Relaxed structures: Pm-3m KZnF3(110) on F-43m CdS(110)

1 cell of KZnF3(110) on 1 of CdS(110), with [001] along [1-10]; the film is strained by +2.7% and +2.7% in the plane and −2.1% along its normal. The learned potential PET-MAD placed the film on the substrate, for up to three pairs of terminations. DFT then relaxed up to 6 Å on each side of the interface, with the rest of the substrate held and the rest of the film rigid, and the same atoms of each slab alone.

The interface (11 Cd, 21 F, 7 K, 11 S and 7 Zn atoms), relaxed in r2SCAN+rVV10:
57
Lattice="4.1451 0 0 0 5.862 0 0 0 56" pbc="T T F"
S 2.08 1.59 7.534
Cd 0.007 0.443 8.183
Cd 2.078 2.965 9.631
S 0.005 4.418 9.8
S 2.076 1.511 11.772
Cd 0.003 0.048 11.866
Cd 2.072 2.931 13.876
S 0 4.396 13.876
Cd 0 0 15.949
S 2.072 1.466 15.949
Cd 2.072 2.931 18.021
S 0 4.396 18.021
Cd 0 0 20.094
S 2.072 1.466 20.094
Cd 2.072 2.931 22.166
S 0 4.396 22.166
Cd 4.142 0.05 24.187
S 2.07 1.5 24.265
S 4.141 4.387 26.217
Cd 2.062 2.975 26.372
Cd 0.148 0.136 28.097
S 2.215 1.563 28.45
F 1.721 4.598 29.325
Zn 1.991 0.244 30.573
F 4.042 0.243 30.645
K 4.002 3.24 30.591
F 1.957 1.774 31.886
F 1.996 4.709 32.048
K 4.05 0.257 33.382
Zn 1.97 3.184 33.358
F 4.044 3.159 33.36
F 1.972 1.716 34.752
F 1.972 4.647 34.752
Zn 1.972 0.25 36.148
F 4.044 0.25 36.148
K 4.044 3.181 36.148
F 1.972 1.716 37.544
F 1.972 4.647 37.544
K 4.044 0.25 38.939
Zn 1.972 3.181 38.939
F 4.044 3.181 38.939
F 1.972 1.716 40.335
F 1.972 4.647 40.335
Zn 1.972 0.25 41.731
F 4.044 0.25 41.731
K 4.044 3.181 41.731
F 1.972 1.716 43.126
F 1.972 4.647 43.126
K 4.045 0.295 44.495
F 4.045 3.144 44.527
Zn 1.971 3.185 44.531
F 1.972 4.783 45.737
F 1.97 1.894 46.129
Zn 1.973 0.246 47.229
F 4.047 0.498 47.236
K 4.041 3.441 47.416
F 1.967 4.707 48.465

The strained slab of Pm-3m KZnF3(110) alone (21 F, 7 K and 7 Zn atoms), relaxed in r2SCAN+rVV10:
35
Lattice="4.1451 0 0 0 5.862 0 0 0 33.6" pbc="T T F"
F 1.963 4.724 7.285
K 4.036 3.442 8.31
Zn 1.964 0.257 8.521
F 4.036 0.498 8.515
F 1.964 1.914 9.601
F 1.965 4.791 10.01
F 4.037 3.15 11.212
Zn 1.965 3.19 11.206
K 4.038 0.294 11.252
F 1.965 1.72 12.613
F 1.965 4.651 12.613
Zn 1.965 0.255 14.009
F 4.037 0.255 14.009
K 4.037 3.186 14.009
F 1.965 1.72 15.405
F 1.965 4.651 15.405
K 4.037 0.255 16.8
Zn 1.965 3.186 16.8
F 4.037 3.186 16.8
F 1.965 1.72 18.196
F 1.965 4.651 18.196
Zn 1.965 0.255 19.592
F 4.037 0.255 19.592
K 4.037 3.186 19.592
F 1.965 1.72 20.987
F 1.965 4.651 20.987
K 4.037 0.3 22.356
F 4.038 3.149 22.388
Zn 1.964 3.19 22.392
F 1.965 4.788 23.598
F 1.963 1.899 23.99
Zn 1.966 0.251 25.09
F 4.04 0.503 25.097
K 4.034 3.446 25.278
F 1.96 4.712 26.326
